Relaxed structures from a DFT study of Be on In's site in InAl7N8 (Cm)

They can include metastable forms and reference structures, such as a clean host or a free molecule. Learned potentials proposed many of the starting structures, and made any amorphous part.

A periodic cell (Al28BeIn3N32, charge -1), relaxed in r2SCAN:
64
Lattice="-5.0701 6.3149 5.4776 5.0701 6.3149 -5.4776 -5.1002 6.3149 -5.4806" pbc="T T T"
Al -0.032 11.082 -8.272
N -0.719 9.507 -7.464
Al -2.616 9.486 -7.319
Al -2.517 12.629 -7.312
N -0.597 12.63 -7.279
Al -2.616 15.774 -7.318
Be -5.085 6.315 -5.46
N -3.243 6.315 -5.474
Al -0.05 6.315 -5.453
N 1.875 6.315 -5.456
Al -5.114 9.392 -5.454
N -3.159 9.485 -5.461
In -0.01 9.48 -5.475
N 2.12 9.453 -5.464
In -5.097 12.629 -5.481
N -2.979 12.629 -5.474
N -3.16 15.774 -5.461
Al -5.115 15.867 -5.454
Al -0.027 12.629 -5.424
N -5.657 7.795 -4.594
Al -2.638 7.85 -4.558
Al 2.615 7.842 -4.563
N -5.657 17.465 -4.594
N -0.726 7.777 -4.491
N -5.739 10.902 -4.472
Al -2.544 11.053 -4.514
Al -2.544 14.206 -4.514
N -5.739 14.357 -4.472
N -0.658 11.175 -4.416
Al -0.024 4.752 -2.752
Al -5.102 7.863 -2.795
Al -0.023 7.877 -2.752
N -3.188 4.72 -2.711
N 1.912 4.761 -2.747
N -3.187 7.91 -2.711
N 1.913 7.869 -2.747
Al -5.105 11.033 -2.716
N -3.172 11.051 -2.698
Al -5.105 14.226 -2.716
N -3.172 14.209 -2.698
Al -0.015 11.105 -2.635
N -0.709 6.315 -1.966
N -5.789 9.437 -1.986
Al -2.5 3.163 -1.829
N -0.58 3.169 -1.822
Al -2.604 6.315 -1.832
Al -2.5 9.467 -1.828
N -0.58 9.46 -1.822
Al -7.678 12.63 -1.775
N -5.719 12.63 -1.814
Al -2.524 12.63 -1.771
N -0.618 12.63 -1.702
N -3.134 6.315 0.035
In -5.081 9.465 0.003
N -2.95 9.491 0.015
Al -7.708 11.095 0.919
Al -2.456 11.103 0.914
Al -2.525 4.72 0.967
Al -2.525 7.91 0.968
N -5.796 11.168 0.987
N -5.728 7.769 1.061
N -3.168 4.743 2.767
Al -5.086 7.84 2.842
N -3.169 7.887 2.767

A periodic cell (Al28BeIn3N32, charge +1), relaxed in r2SCAN:
64
Lattice="-5.0701 6.3149 5.4776 5.0701 6.3149 -5.4776 -5.1002 6.3149 -5.4806" pbc="T T T"
N -0.747 11.796 -9.854
N -0.748 13.459 -9.852
Al -0.024 11.177 -8.161
N -0.706 9.542 -7.502
Al -2.597 9.494 -7.355
Al -2.598 15.768 -7.355
Al -2.524 12.631 -7.263
N -0.606 12.631 -7.13
N -3.158 9.482 -5.475
In 0.008 9.478 -5.489
N -3.158 15.781 -5.475
N 2.172 9.402 -5.444
N -3.001 12.632 -5.437
Al -2.638 7.845 -4.565
N -0.743 7.78 -4.517
Al 2.506 7.752 -4.535
N -5.729 10.876 -4.479
Al -2.523 11.063 -4.496
Al -2.524 14.2 -4.496
N -5.729 14.39 -4.479
N -0.644 11.157 -4.407
Al -0.038 4.774 -2.783
Al -0.038 7.859 -2.782
N -3.197 4.727 -2.715
N 1.884 4.778 -2.723
Al -5.094 7.769 -2.685
N -3.198 7.905 -2.717
N 1.884 7.854 -2.723
Al -5.082 11.02 -2.72
N -3.162 11.05 -2.7
Al 0.005 11.1 -2.655
Al -5.082 14.242 -2.72
N -3.162 14.213 -2.699
N -0.719 6.317 -1.967
N -5.776 9.404 -2.026
N -5.725 12.631 -1.869
Al -2.508 3.154 -1.831
N -0.585 3.174 -1.849
Al -2.601 6.317 -1.822
Al -2.508 9.479 -1.832
N -0.586 9.46 -1.848
Al -7.657 12.632 -1.823
Al -2.532 12.631 -1.775
N -0.599 12.631 -1.723
Al 0.087 3.308 -0.134
Al 0.086 9.332 -0.132
In -0.006 6.319 -0.002
In -5.063 9.469 -0.014
N -2.899 9.545 0.032
N -8.309 12.631 -0.039
Al -5.175 12.631 -0.024
N -3.288 12.631 -0.023
Al -5.072 6.316 0.121
N -3.107 6.316 0.051
Al -7.708 11.103 0.914
Al -2.565 11.194 0.942
Al -2.523 4.702 0.965
Al -2.523 7.931 0.965
N -5.813 11.167 0.961
N -5.714 7.791 1.07
N -3.156 4.733 2.756
Al -5.065 7.848 2.824
N -3.156 7.9 2.755
Be -4.932 6.315 5.301

A periodic cell (Al28BeIn3N32, charge +3), relaxed in r2SCAN:
64
Lattice="-5.0701 6.3149 5.4776 5.0701 6.3149 -5.4776 -5.1002 6.3149 -5.4806" pbc="T T T"
Be -0.448 12.63 -10.494
Al -0.057 11.089 -8.201
N -0.741 9.527 -7.444
Al -2.607 9.521 -7.32
Al -2.548 12.63 -7.307
N -0.624 12.63 -7.257
Al -2.608 15.739 -7.32
N 2.083 9.438 -5.491
N -3.185 9.468 -5.473
In -0.031 9.476 -5.486
N -2.982 12.63 -5.471
N -3.186 15.792 -5.473
Al -0.096 6.315 -5.387
N 1.839 6.315 -5.443
Al -0.025 12.63 -5.426
N -5.748 7.826 -4.515
N -0.775 7.775 -4.486
Al 2.517 7.878 -4.536
Al -2.616 7.996 -4.464
N -5.752 10.888 -4.523
Al -2.554 11.073 -4.515
Al -2.555 14.187 -4.515
N -5.752 14.372 -4.524
N -5.747 17.435 -4.515
N -0.661 11.187 -4.386
Al -5.144 10.927 -2.794
Al 0.156 10.892 -2.778
Al -5.144 14.333 -2.794
N -3.217 4.716 -2.707
Al -0.05 4.775 -2.726
N 1.865 4.761 -2.741
Al -5.127 7.856 -2.723
N -3.217 7.914 -2.707
Al -0.05 7.856 -2.726
N 1.865 7.87 -2.741
N -3.225 11.023 -2.732
N -3.225 14.237 -2.732
Al -7.471 12.63 -2.068
N -0.745 6.316 -1.955
N -5.812 9.418 -1.966
N -5.544 12.63 -1.855
Al -2.521 3.133 -1.829
N -0.59 3.133 -1.817
Al -2.623 6.315 -1.828
Al -2.522 9.497 -1.83
N -0.591 9.498 -1.818
Al -3.309 12.63 -1.819
N -8.34 12.631 -0.345
Al -0.038 3.07 0.025
N -3.151 6.315 0.017
In 0.009 6.315 -0.011
In -5.101 9.47 -0.01
N -2.988 9.507 -0.013
Al -0.039 9.56 0.024
Al -2.514 4.708 0.868
Al -2.513 7.923 0.868
Al -2.553 11.067 0.941
Al -7.685 10.948 1.014
N -5.845 11.17 0.992
N -5.732 7.759 1.091
N -3.072 4.719 2.697
N -3.072 7.912 2.697
Al -4.914 8.055 2.698
N -4.458 6.314 4.704

A periodic cell (Al28BeIn3N32, charge +3, atomic moments summing to 1.4 μB), relaxed in r2SCAN:
64
Lattice="-5.0701 6.3149 5.4776 5.0701 6.3149 -5.4776 -5.1002 6.3149 -5.4806" pbc="T T T"
Al -0.059 11.092 -8.22
N -0.746 9.53 -7.455
Al -2.609 9.528 -7.308
Al -2.54 12.63 -7.311
N -0.616 12.63 -7.258
Al -2.608 15.732 -7.308
N 2.082 9.444 -5.491
N -3.186 9.485 -5.47
In -0.032 9.474 -5.504
In -5.088 12.63 -5.487
N -2.977 12.63 -5.474
N -3.186 15.775 -5.47
Al -0.112 6.315 -5.373
N 1.823 6.315 -5.441
Al -0.026 12.63 -5.423
Be 4.637 6.315 -5.01
N -5.76 7.819 -4.531
N -0.764 7.79 -4.479
Al 2.509 7.878 -4.535
Al -2.614 7.987 -4.5
N -5.756 10.887 -4.527
Al -2.565 11.074 -4.519
Al -2.565 14.187 -4.519
N -5.756 14.373 -4.527
N -5.76 17.441 -4.531
N -0.667 11.185 -4.386
Al 0.152 10.828 -2.805
Al -5.15 10.926 -2.8
Al -5.15 14.334 -2.8
N -3.22 4.717 -2.726
Al -0.056 4.782 -2.725
N 1.858 4.76 -2.736
Al -0.056 7.849 -2.725
Al -5.129 7.853 -2.743
N -3.22 7.914 -2.726
N 1.858 7.871 -2.736
N -3.231 11.025 -2.728
N -3.231 14.235 -2.728
N -0.748 6.315 -1.952
N -5.815 9.416 -1.978
Al -7.492 12.63 -2.024
N -5.559 12.63 -1.85
Al -2.53 3.144 -1.835
N -0.6 3.146 -1.82
Al -2.628 6.315 -1.843
Al -2.53 9.487 -1.835
N -0.599 9.484 -1.82
Al -3.3 12.63 -1.813
N -9.406 12.629 -0.766
N -8.234 12.63 -0.165
Al -0.035 3.065 0.021
N -3.152 6.315 0.013
In -5.102 9.472 -0.027
N -2.988 9.501 -0.013
Al -0.035 9.565 0.021
Al -2.514 4.713 0.868
Al -2.514 7.918 0.868
Al -2.561 11.068 0.942
Al -7.684 10.958 0.978
N -5.834 11.156 0.999
N -5.737 7.761 1.091
N -3.089 4.727 2.712
N -3.089 7.903 2.712
Al -4.918 8.118 2.672

A periodic cell (Al28BeIn3N32, charge +2, atomic moments summing to 0.7 μB), relaxed in r2SCAN:
64
Lattice="-5.0701 6.3149 5.4776 5.0701 6.3149 -5.4776 -5.1002 6.3149 -5.4806" pbc="T T T"
N -0.812 11.914 -9.762
N -0.812 13.348 -9.763
Al 0.002 11.167 -8.109
N -0.7 9.54 -7.505
Al -2.587 9.492 -7.364
Al -2.587 15.77 -7.364
Al -2.522 12.631 -7.259
N -0.6 12.631 -7.113
N 2.166 9.408 -5.451
N -3.149 9.488 -5.481
In -0.001 9.483 -5.487
N -3.15 15.775 -5.481
N -2.998 12.631 -5.44
Al 2.449 7.767 -4.558
Al -2.635 7.856 -4.56
N -0.747 7.777 -4.527
N -5.731 10.885 -4.476
Al -2.515 11.071 -4.493
Al -2.515 14.192 -4.493
N -5.731 14.378 -4.476
N -0.641 11.16 -4.398
Al -0.038 4.783 -2.796
Al -0.038 7.85 -2.796
N -3.191 4.73 -2.72
N 1.895 4.779 -2.734
N -3.192 7.904 -2.72
N 1.895 7.854 -2.734
Al -5.078 11.025 -2.721
N -3.158 11.048 -2.7
Al 0.013 11.089 -2.654
Al -5.077 14.237 -2.721
N -3.158 14.214 -2.7
Al -5.068 7.78 -2.631
N -0.712 6.317 -1.97
N -5.77 9.407 -2.027
N -0.582 3.184 -1.856
N -0.582 9.449 -1.856
N -5.73 12.631 -1.868
Al -2.506 3.154 -1.834
Al -2.591 6.316 -1.818
Al -2.506 9.479 -1.834
Al -7.653 12.631 -1.835
Al -2.548 12.631 -1.785
N -0.604 12.631 -1.7
Al 0.12 3.404 -0.174
Al 0.119 9.229 -0.173
In -0.004 6.316 -0.002
In -5.072 9.463 -0.01
N -2.905 9.54 0.027
N -8.346 12.632 -0.035
Al -5.183 12.631 -0.036
N -3.297 12.631 -0.037
Al -5.061 6.316 0.136
N -3.102 6.317 0.051
Al -7.705 11.092 0.917
Al -2.621 11.181 0.919
Al -2.524 4.705 0.963
Al -2.524 7.928 0.963
N -5.817 11.171 0.95
N -5.71 7.787 1.08
N -3.155 4.734 2.757
Al -5.057 7.859 2.824
N -3.155 7.899 2.757
Be -4.899 6.317 5.233

A periodic cell (Al28BeIn3N32, atomic moments summing to 0.7 μB), relaxed in r2SCAN:
64
Lattice="-5.0701 6.3149 5.4776 5.0701 6.3149 -5.4776 -5.1002 6.3149 -5.4806" pbc="T T T"
Al -0.048 11.072 -8.259
N -0.733 9.496 -7.464
Al -2.627 9.468 -7.311
Al -2.527 12.616 -7.301
N -0.606 12.615 -7.272
Al -2.625 15.762 -7.309
N -3.006 6.3 -5.46
Al -0.068 6.3 -5.45
Be 4.714 6.3 -5.454
N 2.106 9.434 -5.453
N -3.175 9.476 -5.452
In -0.023 9.478 -5.479
N -2.993 12.615 -5.469
N -3.176 15.754 -5.45
N 1.86 6.299 -5.445
Al -0.038 12.616 -5.413
N -5.682 7.775 -4.592
N -5.682 17.453 -4.593
N -0.726 7.769 -4.485
Al 2.563 7.837 -4.541
Al -2.619 7.912 -4.508
N -5.753 10.883 -4.468
Al -2.555 11.05 -4.507
Al -2.558 14.181 -4.507
N -5.756 14.345 -4.469
N -0.671 11.163 -4.406
Al -5.116 7.842 -2.78
N -3.204 4.698 -2.699
Al -0.035 4.738 -2.735
N 1.898 4.745 -2.73
N -3.202 7.902 -2.7
Al -0.035 7.862 -2.734
N 1.898 7.858 -2.731
Al -5.112 11.007 -2.719
N -3.182 11.034 -2.691
Al -5.114 14.223 -2.72
N -3.185 14.196 -2.691
Al -0.027 11.084 -2.633
N -0.724 6.3 -1.96
N -5.801 9.419 -1.985
Al -7.647 12.615 -1.854
Al -2.512 3.141 -1.814
N -0.593 3.152 -1.814
Al -2.615 6.3 -1.823
N -0.59 9.45 -1.815
Al -2.509 9.459 -1.814
N -5.713 12.615 -1.818
Al -2.573 12.616 -1.774
N -0.64 12.616 -1.688
Al -0.029 3.069 0.027
N -3.147 6.3 0.039
In -0.011 6.3 0.009
In -5.093 9.438 0.002
N -2.965 9.481 0.022
Al -0.029 9.529 0.028
Al -2.507 11.077 0.938
Al -2.537 4.704 0.963
Al -2.54 7.897 0.964
Al -7.69 11.002 0.971
N -5.796 11.147 0.993
N -5.744 7.753 1.073
N -3.181 4.73 2.769
Al -5.099 7.833 2.844
N -3.183 7.87 2.769

A periodic cell (Al56BeIn7N64, charge -1), relaxed in r2SCAN:
128
Lattice="-10.1702 -6.3149 -0.003 10.1702 -6.3149 0.003 0.0301 -6.3149 10.9582" pbc="T T T"
Be 0.009 -12.63 0.022
Al -0.026 -9.557 0.03
In -5.076 -9.465 0.012
N -2.952 -9.492 0.013
N 1.925 -9.471 0.02
N -8.306 -6.315 0.006
Al -5.128 -6.315 0.036
N -3.162 -6.315 0.027
In -0.006 -6.315 0.007
N 2.11 -6.315 0.009
Al 5.061 -6.315 0.037
N 6.984 -6.315 0.027
In -5.075 -3.165 0.011
N 1.924 -3.158 0.02
N -2.952 -3.139 0.014
Al -0.026 -3.073 0.03
Al -2.459 -11.099 0.921
N -0.569 -11.142 0.895
Al 2.457 -11.098 0.926
Al -7.713 -7.847 0.923
Al 7.712 -7.845 0.924
N -0.569 -1.488 0.896
N -0.652 -8.043 1.005
Al -2.53 -7.908 0.951
Al 2.539 -7.901 0.952
N -5.795 -7.771 1.002
N 4.417 -7.782 1.014
N -5.795 -4.859 1.002
N 4.417 -4.847 1.014
Al -2.53 -4.722 0.951
Al 2.538 -4.728 0.952
N -0.652 -4.587 1.005
N -3.156 -11.074 2.741
Al -0.011 -11.079 2.684
Al 5.057 -11.071 2.742
Al -5.113 -7.874 2.74
Al -0.008 -7.923 2.748
Al 5.092 -7.872 2.745
N 7.014 -7.871 2.744
Al 10.159 -7.866 2.687
Al 5.092 -4.757 2.745
Al -0.008 -4.707 2.749
N 1.904 -11.036 2.768
N -8.266 -7.909 2.765
N -3.187 -7.878 2.755
N 1.905 -7.911 2.766
N -3.187 -4.752 2.755
N 1.906 -4.719 2.766
N -0.702 -9.499 3.493
N -5.796 -6.315 3.522
N 4.384 -6.315 3.52
N -0.703 -3.132 3.493
Al -2.484 -12.63 3.649
Al -7.581 -9.466 3.645
Al -2.592 -9.479 3.638
Al 2.589 -9.478 3.648
Al 7.578 -9.466 3.64
Al -2.498 -6.315 3.647
N -0.571 -12.63 3.67
Al 2.482 -12.63 3.651
N -5.652 -9.476 3.659
N 4.518 -9.469 3.662
N -0.573 -6.315 3.664
Al 2.491 -6.315 3.653
In -5.067 -12.63 5.477
N -2.953 -12.63 5.484
Al -0.008 -12.63 5.512
N 1.947 -12.63 5.51
N -8.039 -9.473 5.482
Al -5.087 -9.468 5.513
N -3.129 -9.47 5.503
In 0.012 -9.463 5.47
N 2.13 -9.471 5.484
Al 5.083 -9.476 5.516
N 7.04 -9.474 5.506
In -5.058 -6.315 5.473
N -2.944 -6.315 5.485
Al -0.005 -6.315 5.532
N 1.947 -6.315 5.51
In 0.012 -3.167 5.471
Al -2.521 -14.205 6.439
Al 2.566 -14.212 6.437
Al -2.521 -11.054 6.439
Al -7.612 -11.047 6.444
Al 2.566 -11.047 6.437
Al -2.507 -7.886 6.448
Al 2.558 -7.897 6.447
N -0.642 -14.099 6.493
N -0.642 -11.16 6.493
Al 7.662 -11.057 6.451
N -5.728 -10.934 6.493
N 4.45 -10.939 6.502
N -5.72 -8.005 6.499
N 4.442 -8.011 6.497
N -0.629 -7.769 6.537
N -0.63 -4.86 6.537
N -3.175 -14.225 8.246
Al 0.006 -14.196 8.24
N 1.923 -14.189 8.241
Al 5.113 -14.219 8.247
N -8.245 -11.061 8.245
Al 0.005 -11.063 8.24
N 1.922 -11.071 8.241
Al -5.1 -11.038 8.247
N -3.175 -11.035 8.246
Al 5.112 -11.04 8.247
N 1.926 -7.884 8.248
Al 10.18 -11.107 8.323
N 7.035 -11.049 8.26
N -3.135 -7.896 8.257
Al 5.07 -7.907 8.25
Al 0.01 -7.837 8.32
N -0.696 -12.63 9.004
N -5.77 -9.462 9.008
N 4.4 -9.482 9.011
Al -2.472 -15.788 9.136
N -0.56 -15.783 9.143
Al 2.505 -15.784 9.136
Al -2.585 -12.63 9.131
Al 2.604 -12.629 9.136
N 4.522 -12.629 9.144
Al -2.472 -9.472 9.136
N -0.56 -9.477 9.143
Al 2.505 -9.475 9.136
Al -7.651 -12.63 9.189
N -5.686 -12.629 9.16
Al 7.679 -12.629 9.192
N -0.593 -6.314 9.247

A periodic cell (Al56BeIn7N64, atomic moments summing to 0.7 μB), relaxed in r2SCAN:
128
Lattice="-10.1702 -6.3149 -0.003 10.1702 -6.3149 0.003 0.0301 -6.3149 10.9582" pbc="T T T"
Al -0.027 -9.555 0.017
In -5.069 -9.473 0.002
N -2.948 -9.488 0.01
N 1.924 -9.468 0.021
N -8.029 -6.315 0.006
Al -5.104 -6.315 0.03
N -3.149 -6.315 0.029
In -0.004 -6.316 0.005
N 2.108 -6.315 0.005
Al 5.051 -6.315 0.034
N 6.986 -6.315 0.026
Be 9.768 -6.314 0.017
In -5.069 -3.157 0.003
N 1.924 -3.162 0.021
N -2.948 -3.142 0.012
Al -0.027 -3.076 0.017
N -0.582 -11.159 0.88
Al -2.496 -11.086 0.932
Al 7.674 -7.857 0.936
N -0.581 -1.471 0.88
Al 2.495 -11.024 0.965
N -0.648 -8.05 1
Al -7.674 -7.92 0.962
Al -2.525 -7.907 0.954
Al 2.539 -7.892 0.951
N -5.776 -7.771 0.999
N 4.418 -7.783 1.013
N -5.777 -4.859 0.998
N 4.418 -4.847 1.014
Al -2.524 -4.723 0.954
Al 2.539 -4.738 0.951
N -0.647 -4.581 1.001
N -3.16 -11.072 2.744
Al -0.013 -11.084 2.685
Al -5.106 -7.873 2.749
Al -0.003 -7.924 2.745
Al 5.087 -7.876 2.748
N 7.01 -7.873 2.747
Al 10.157 -7.862 2.689
Al 5.086 -4.754 2.748
Al -0.002 -4.707 2.745
Al 5.064 -11.073 2.752
N 1.903 -11.031 2.766
N -8.267 -7.914 2.762
N -3.185 -7.876 2.754
N 1.909 -7.911 2.762
N -3.186 -4.754 2.754
N 1.909 -4.719 2.763
N -0.701 -9.501 3.485
N -5.798 -6.315 3.522
N 4.388 -6.315 3.52
N -0.702 -3.129 3.485
Al -2.482 -12.63 3.649
Al -2.591 -9.477 3.636
Al 7.579 -9.468 3.639
Al -2.493 -6.315 3.646
Al 2.495 -6.315 3.646
N -0.569 -12.63 3.662
Al 2.481 -12.63 3.651
Al -7.581 -9.474 3.651
N -5.653 -9.472 3.658
Al 2.589 -9.471 3.654
N 4.517 -9.473 3.661
N -0.571 -6.315 3.658
N -2.952 -12.63 5.48
Al -0.004 -12.63 5.507
N 1.95 -12.63 5.504
N -8.045 -9.472 5.479
Al -5.086 -9.473 5.512
N -3.128 -9.466 5.498
In 0.007 -9.462 5.468
N 2.125 -9.472 5.482
Al 5.084 -9.471 5.514
N 7.042 -9.479 5.501
In -5.06 -6.315 5.474
N -2.947 -6.315 5.479
Al -0.002 -6.314 5.527
N 1.949 -6.315 5.5
In 5.105 -6.315 5.477
In 0.007 -3.167 5.468
Al -2.518 -14.208 6.429
Al 2.565 -14.211 6.433
Al -2.518 -11.051 6.429
Al 7.661 -11.059 6.443
Al -7.612 -11.046 6.428
Al 2.565 -11.048 6.433
Al -2.508 -7.885 6.441
Al 2.558 -7.899 6.431
N -0.64 -14.097 6.489
N -0.641 -11.162 6.489
N -5.729 -10.937 6.492
N 4.45 -10.936 6.496
N -5.72 -8.009 6.493
N 4.441 -8.008 6.495
N -0.629 -7.765 6.537
N -0.63 -4.864 6.537
N -3.164 -14.226 8.242
Al 0.012 -14.195 8.234
N 1.928 -14.192 8.241
Al 5.106 -14.218 8.241
N -8.242 -11.064 8.237
Al 0.012 -11.064 8.234
N 1.927 -11.068 8.24
Al -5.082 -11.029 8.235
N -3.164 -11.034 8.242
Al 5.106 -11.041 8.24
N -3.139 -7.897 8.25
N 1.929 -7.881 8.24
Al 5.088 -7.915 8.238
Al 10.181 -11.1 8.318
N 7.031 -11.047 8.252
Al 0.011 -7.843 8.315
N -0.689 -12.63 9.001
N -5.768 -9.466 9.006
N 4.402 -9.478 9.009
Al -2.466 -15.789 9.13
N -0.555 -15.784 9.137
Al 2.508 -15.784 9.132
Al -7.599 -12.63 9.101
N -5.662 -12.63 9.15
Al -2.575 -12.63 9.129
Al 2.605 -12.63 9.131
N 4.524 -12.629 9.142
Al -2.466 -9.47 9.13
N -0.555 -9.475 9.138
Al 2.508 -9.476 9.131
Al 7.64 -12.629 9.173
N -0.604 -6.314 9.263

A periodic cell (Al28BeIn3N32, atomic moments summing to 0.7 μB), relaxed in r2SCAN:
64
Lattice="-5.0701 6.3149 5.4776 5.0701 6.3149 -5.4776 -5.1002 6.3149 -5.4806" pbc="T T T"
Al -0.054 11.078 -8.256
N -0.752 9.509 -7.475
Al -2.641 9.498 -7.33
Al -2.54 12.631 -7.323
N -0.618 12.631 -7.286
Al -2.642 15.764 -7.33
N -3.271 6.317 -5.471
Al -0.087 6.317 -5.465
N 1.847 6.317 -5.477
N 2.098 9.447 -5.48
N -3.186 9.49 -5.475
In -0.032 9.471 -5.498
N -3.004 12.632 -5.487
N -3.187 15.774 -5.476
Al -0.049 12.632 -5.434
Be -4.986 6.316 -5.154
N -5.682 7.793 -4.6
Al 2.578 7.841 -4.574
Al -2.653 7.877 -4.56
N -5.68 17.469 -4.599
N -0.752 7.778 -4.503
N -5.771 10.899 -4.495
Al -2.58 11.058 -4.528
Al -2.58 14.206 -4.529
N -5.772 14.363 -4.495
N -0.689 11.169 -4.438
Al -0.05 4.765 -2.762
N 1.885 4.767 -2.762
Al -5.125 7.87 -2.779
Al -0.05 7.868 -2.763
N 1.884 7.865 -2.763
N -3.215 4.72 -2.72
N -3.215 7.915 -2.721
Al -5.157 11.029 -2.74
N -3.229 11.044 -2.719
Al -0.012 11.026 -2.7
Al -5.156 14.234 -2.741
N -3.229 14.219 -2.719
N -0.739 6.316 -1.977
N -5.823 9.439 -1.997
N -0.747 12.631 -1.957
Al -2.529 3.16 -1.845
N -0.606 3.177 -1.835
Al -2.629 6.317 -1.843
Al -2.53 9.474 -1.844
N -0.606 9.457 -1.835
Al -7.709 12.633 -1.794
N -5.755 12.632 -1.827
Al -2.678 12.631 -1.812
Al -0.033 3.085 0.01
N -3.163 6.316 0.023
In -0.023 6.317 -0.012
In -5.103 9.477 -0.021
N -2.973 9.502 -0.001
Al -0.034 9.547 0.011
Al -2.551 4.719 0.944
Al -2.552 7.914 0.943
Al -7.723 11.072 0.918
Al -2.492 11.107 0.905
N -5.759 7.78 1.04
N -5.822 11.17 0.975
N -3.192 4.74 2.755
Al -5.083 7.922 2.779
N -3.192 7.894 2.754

A periodic cell (Al28BeIn3N32, charge +3, net moment 2 μB), relaxed in HSE06:
64
Lattice="-5.0701 6.3149 5.4776 5.0701 6.3149 -5.4776 -5.1002 6.3149 -5.4806" pbc="T T T"
Be -0.456 12.63 -10.49
Al -0.062 11.092 -8.218
N -0.747 9.53 -7.45
Al -2.611 9.531 -7.31
Al -2.548 12.63 -7.305
N -0.625 12.63 -7.26
Al -2.612 15.729 -7.31
N 2.077 9.445 -5.493
N -3.188 9.483 -5.471
In -0.03 9.469 -5.505
N -2.985 12.63 -5.468
N -3.188 15.778 -5.471
Al -0.099 6.315 -5.372
N 1.836 6.315 -5.441
Al -0.029 12.63 -5.427
N -5.756 7.816 -4.532
N -0.759 7.79 -4.483
Al 2.51 7.881 -4.536
Al -2.607 7.99 -4.498
N -5.755 10.891 -4.524
Al -2.566 11.071 -4.519
Al -2.566 14.189 -4.519
N -5.754 14.37 -4.524
N -5.756 17.444 -4.532
N -0.666 11.179 -4.393
Al 0.153 10.812 -2.818
Al -5.151 10.927 -2.794
Al -5.151 14.333 -2.794
N -3.22 4.719 -2.729
Al -0.054 4.786 -2.728
N 1.86 4.761 -2.738
Al -0.054 7.845 -2.729
Al -5.133 7.854 -2.741
N -3.22 7.911 -2.73
N 1.86 7.869 -2.738
N -3.231 11.026 -2.728
N -3.23 14.235 -2.728
N -5.818 9.415 -1.972
Al -7.493 12.63 -2.032
N -0.75 6.315 -1.95
Al -2.532 3.146 -1.837
N -0.601 3.151 -1.819
Al -2.632 6.315 -1.838
Al -2.533 9.485 -1.836
N -0.602 9.48 -1.819
N -5.567 12.63 -1.846
Al -3.311 12.63 -1.813
N -9.383 12.63 -0.745
N -8.224 12.63 -0.157
Al -0.038 3.067 0.022
N -3.156 6.315 0.017
In 0.009 6.315 -0.009
In -5.1 9.476 -0.027
N -2.993 9.5 -0.015
Al -0.038 9.564 0.022
Al -2.514 4.712 0.867
Al -2.514 7.919 0.867
Al -2.56 11.064 0.942
Al -7.677 10.955 0.98
N -5.829 11.155 0.995
N -5.736 7.766 1.084
N -3.09 4.725 2.712
N -3.09 7.905 2.712
Al -4.917 8.134 2.66

A periodic cell (Al28BeIn3N32, charge +2, net moment 1 μB), relaxed in HSE06:
64
Lattice="-5.0701 6.3149 5.4776 5.0701 6.3149 -5.4776 -5.1002 6.3149 -5.4806" pbc="T T T"
N -0.825 11.925 -9.748
N -0.824 13.338 -9.748
Al 0.003 11.166 -8.109
N -0.697 9.541 -7.5
Al -2.584 9.492 -7.365
Al -2.584 15.77 -7.365
Al -2.521 12.631 -7.266
N -0.594 12.631 -7.108
N 2.154 9.409 -5.453
N -3.151 9.487 -5.481
In -0.002 9.485 -5.49
In -5.104 12.631 -5.473
N -3.151 15.776 -5.481
N -3.002 12.631 -5.444
Al 2.444 7.772 -4.557
Al -2.633 7.854 -4.56
N -0.743 7.782 -4.53
N -5.729 10.879 -4.483
Al -2.513 11.071 -4.494
Al -2.513 14.191 -4.495
N -5.728 14.384 -4.483
N -0.638 11.153 -4.401
Al -0.043 4.784 -2.797
Al -0.043 7.849 -2.797
N -3.191 4.731 -2.719
N 1.889 4.777 -2.733
N -3.191 7.902 -2.719
N 1.889 7.856 -2.733
Al -5.079 11.021 -2.724
N -3.158 11.049 -2.703
Al 0.012 11.091 -2.655
Al -5.08 14.241 -2.723
N -3.158 14.214 -2.703
Al -5.067 7.781 -2.631
N -0.707 6.316 -1.96
N -5.767 9.406 -2.023
N -0.581 3.183 -1.852
N -0.581 9.449 -1.852
N -5.726 12.631 -1.872
Al -2.508 3.152 -1.833
Al -2.587 6.316 -1.816
Al -2.508 9.48 -1.833
Al -7.649 12.631 -1.833
Al -2.546 12.631 -1.789
N -0.604 12.631 -1.708
Al 0.123 3.393 -0.172
Al 0.123 9.24 -0.172
In -5.072 9.463 -0.013
N -2.916 9.539 0.024
N -8.334 12.631 -0.035
Al -5.186 12.631 -0.038
N -3.296 12.631 -0.036
Al -5.059 6.316 0.142
N -3.1 6.316 0.051
Al -7.703 11.094 0.918
N -5.813 11.166 0.948
Al -2.626 11.176 0.921
Al -2.525 4.703 0.961
Al -2.525 7.93 0.961
N -5.708 7.795 1.076
N -3.153 4.734 2.757
Al -5.058 7.857 2.822
N -3.152 7.899 2.757
Be -4.891 6.317 5.226
